Relaxed structures: Pd4AsN7

In Pd4AsN7, every Pd atom was replaced by Ni, Cu or Pt. Each began in the structure of Pd4AsN7, and the atoms and the lattice relaxed within its symmetry.

Ni4AsN7 (R3), relaxed in PBEsol (VASP):
{"group": "R3", "cell": {"a": 6.801, "c": 8.186}, "sites": [["As", "3a", 0, 0, 0.401], ["N", "3a", 0, 0, 0.6161], ["N", "9b", 0.0551, 0.4498, 0.5264], ["N", "9b", 0.1171, 0.7374, 0.8031], ["Ni", "3a", 0, 0, 0.9985], ["Ni", "9b", 0.1766, 0.8188, 0.332]]}

Cu4AsN7 (R3), unstable to distortion according to a learned potential, relaxed in PBEsol (VASP):
{"group": "R3", "cell": {"a": 6.991, "c": 9.212}, "sites": [["As", "3a", 0, 0, 0.4097], ["Cu", "3a", 0, 0, 0.9986], ["Cu", "9b", 0.1776, 0.3623, 0.3308], ["N", "3a", 0, 0, 0.6074], ["N", "9b", 0.0525, 0.4615, 0.5238], ["N", "9b", 0.1291, 0.7438, 0.8068]]}

Pt4AsN7 (R3), relaxed in PBEsol (VASP):
{"group": "R3", "cell": {"a": 7.18, "c": 8.388}, "sites": [["As", "3a", 0, 0, 0.4], ["N", "3a", 0, 0, 0.6119], ["N", "9b", 0.0566, 0.2755, 0.8616], ["N", "9b", 0.1105, 0.7287, 0.8034], ["Pt", "3a", 0, 0, 0.9997], ["Pt", "9b", 0.174, 0.8248, 0.3312]]}

Ni4AsN7 (R3), held on the lattice of Pd4AsN7, relaxed in r2SCAN (VASP):
{"group": "R3", "cell": {"a": 7.465, "c": 9.134}, "sites": [["As", "3a", 0, 0, 0.4201], ["N", "3a", 0, 0, 0.6186], ["N", "9b", 0.0691, 0.2612, 0.8522], ["N", "9b", 0.1141, 0.767, 0.7881], ["Ni", "3a", 0, 0, 0.9627], ["Ni", "9b", 0.181, 0.8063, 0.3593]]}

Ni4AsN7 (R3), held on the lattice of Pd4AsN7, relaxed in PBEsol (VASP):
{"group": "R3", "cell": {"a": 7.373, "c": 8.806}, "sites": [["As", "3a", 0, 0, 0.4119], ["N", "3a", 0, 0, 0.6179], ["N", "9b", 0.066, 0.2638, 0.853], ["N", "9b", 0.117, 0.7631, 0.7913], ["Ni", "3a", 0, 0, 0.9739], ["Ni", "9b", 0.1783, 0.8057, 0.3544]]}
